Relaxed structures: P63/mmc MoSe2(0001) on Fm-3m SnF3(110)

11 cells of MoSe2(0001) on 2 of SnF3(110), with [5-4-10] along [001]; the film is strained by +4.4% and −2.1% in the plane and −0.1% along its normal. The learned potential PET-MAD placed the film on the substrate, for up to three pairs of terminations. DFT then relaxed up to 6 Å on each side of the interface, with the rest of the substrate held and the rest of the film rigid, and the same atoms of each slab alone.

The strained slab of P63/mmc MoSe2(0001) alone (44 Mo and 88 Se atoms), relaxed in r2SCAN+rVV10:
132
Lattice="0 8.6826 0 -12.279 0 0 0 0 38.4" pbc="T T F"
Se -1.41 0.459 7.722
Se -10.341 1.248 7.722
Se -6.992 2.037 7.722
Se -3.643 2.826 7.722
Se -0.294 3.616 7.722
Se -9.224 4.405 7.722
Se -5.875 5.194 7.722
Se -2.527 5.984 7.722
Se -11.457 6.773 7.722
Se -8.108 7.562 7.722
Se -4.759 8.352 7.722
Mo -8.475 0.743 9.364
Mo -5.126 1.532 9.364
Mo -1.777 2.322 9.364
Mo -10.707 3.111 9.364
Mo -7.358 3.9 9.364
Mo -4.01 4.69 9.364
Mo -0.661 5.479 9.364
Mo -9.591 6.268 9.364
Mo -6.242 7.058 9.364
Mo -2.893 7.847 9.364
Mo -11.823 8.636 9.364
Se -1.41 0.458 11.007
Se -10.341 1.248 11.007
Se -6.992 2.037 11.007
Se -3.643 2.826 11.007
Se -0.294 3.616 11.007
Se -9.224 4.405 11.007
Se -5.875 5.194 11.007
Se -2.527 5.984 11.007
Se -11.457 6.773 11.007
Se -8.108 7.562 11.007
Se -4.759 8.351 11.007
Se -8.438 0.736 14.27
Se -5.09 1.525 14.27
Se -1.741 2.315 14.27
Se -10.671 3.104 14.27
Se -7.322 3.893 14.27
Se -3.973 4.683 14.27
Se -0.624 5.472 14.27
Se -9.555 6.261 14.27
Se -6.206 7.051 14.27
Se -2.857 7.84 14.27
Se -11.787 8.629 14.27
Mo -1.375 0.451 15.919
Mo -10.305 1.24 15.919
Mo -6.956 2.03 15.919
Mo -3.607 2.819 15.919
Mo -0.258 3.608 15.919
Mo -9.188 4.398 15.919
Mo -5.84 5.187 15.919
Mo -2.491 5.976 15.919
Mo -11.421 6.766 15.919
Mo -8.072 7.555 15.919
Mo -4.723 8.344 15.919
Se -8.438 0.736 17.568
Se -5.09 1.525 17.568
Se -1.741 2.314 17.568
Se -10.671 3.104 17.568
Se -7.322 3.893 17.568
Se -3.973 4.682 17.568
Se -0.624 5.472 17.568
Se -9.555 6.261 17.568
Se -6.206 7.05 17.568
Se -2.857 7.84 17.568
Se -11.787 8.629 17.568
Se -1.379 0.462 20.831
Se -10.309 1.251 20.831
Se -6.96 2.041 20.831
Se -3.611 2.83 20.831
Se -0.263 3.619 20.831
Se -9.193 4.409 20.831
Se -5.844 5.198 20.831
Se -2.495 5.987 20.831
Se -11.425 6.776 20.831
Se -8.077 7.566 20.831
Se -4.728 8.355 20.831
Mo -8.443 0.747 22.479
Mo -5.094 1.536 22.479
Mo -1.745 2.325 22.479
Mo -10.675 3.115 22.479
Mo -7.327 3.904 22.479
Mo -3.978 4.693 22.479
Mo -0.629 5.483 22.479
Mo -9.559 6.272 22.479
Mo -6.21 7.061 22.479
Mo -2.861 7.851 22.479
Mo -11.792 8.64 22.479
Se -1.378 0.461 24.128
Se -10.309 1.25 24.128
Se -6.96 2.039 24.128
Se -3.611 2.829 24.128
Se -0.262 3.618 24.128
Se -9.192 4.407 24.128
Se -5.843 5.197 24.128
Se -2.494 5.986 24.128
Se -11.425 6.775 24.128
Se -8.076 7.564 24.128
Se -4.727 8.354 24.128
Se -8.413 0.747 27.419
Se -5.064 1.536 27.419
Se -1.715 2.325 27.419
Se -10.645 3.115 27.419
Se -7.296 3.904 27.419
Se -3.948 4.693 27.419
Se -0.599 5.483 27.419
Se -9.529 6.272 27.419
Se -6.18 7.061 27.419
Se -2.831 7.851 27.419
Se -11.762 8.64 27.419
Mo -1.348 0.462 29.058
Mo -10.278 1.251 29.058
Mo -6.929 2.041 29.058
Mo -3.58 2.83 29.058
Mo -0.232 3.619 29.058
Mo -9.162 4.409 29.058
Mo -5.813 5.198 29.058
Mo -2.464 5.987 29.058
Mo -11.394 6.777 29.058
Mo -8.046 7.566 29.058
Mo -4.697 8.355 29.058
Se -8.41 0.748 30.701
Se -5.061 1.537 30.701
Se -1.712 2.326 30.701
Se -10.642 3.116 30.701
Se -7.293 3.905 30.701
Se -3.945 4.694 30.701
Se -0.596 5.484 30.701
Se -9.526 6.273 30.701
Se -6.177 7.062 30.701
Se -2.828 7.852 30.701
Se -11.759 8.641 30.701
